Relaxed crystal structures

CaMgNi4 (F-43m), relaxed in revTPSS:
{"group": "F-43m", "cell": {"a": 6.908}, "sites": [["Ca", "4a", 0, 0, 0], ["Mg", "4c", 0.25, 0.25, 0.25], ["Ni", "16e", 0.6243, 0.6243, 0.6243]]}

PbNi2InO6 (R3), relaxed in r2SCAN:
{"group": "R3", "cell": {"a": 5.281, "c": 13.767}, "sites": [["Pb", "3a", 0, 0, 0], ["Ni", "3a", 0, 0, 0.213], ["Ni", "3a", 0, 0, 0.7149], ["In", "3a", 0, 0, 0.4999], ["O", "9b", 0.0563, 0.7055, 0.7861], ["O", "9b", 0.0611, 0.3515, 0.2858]]}
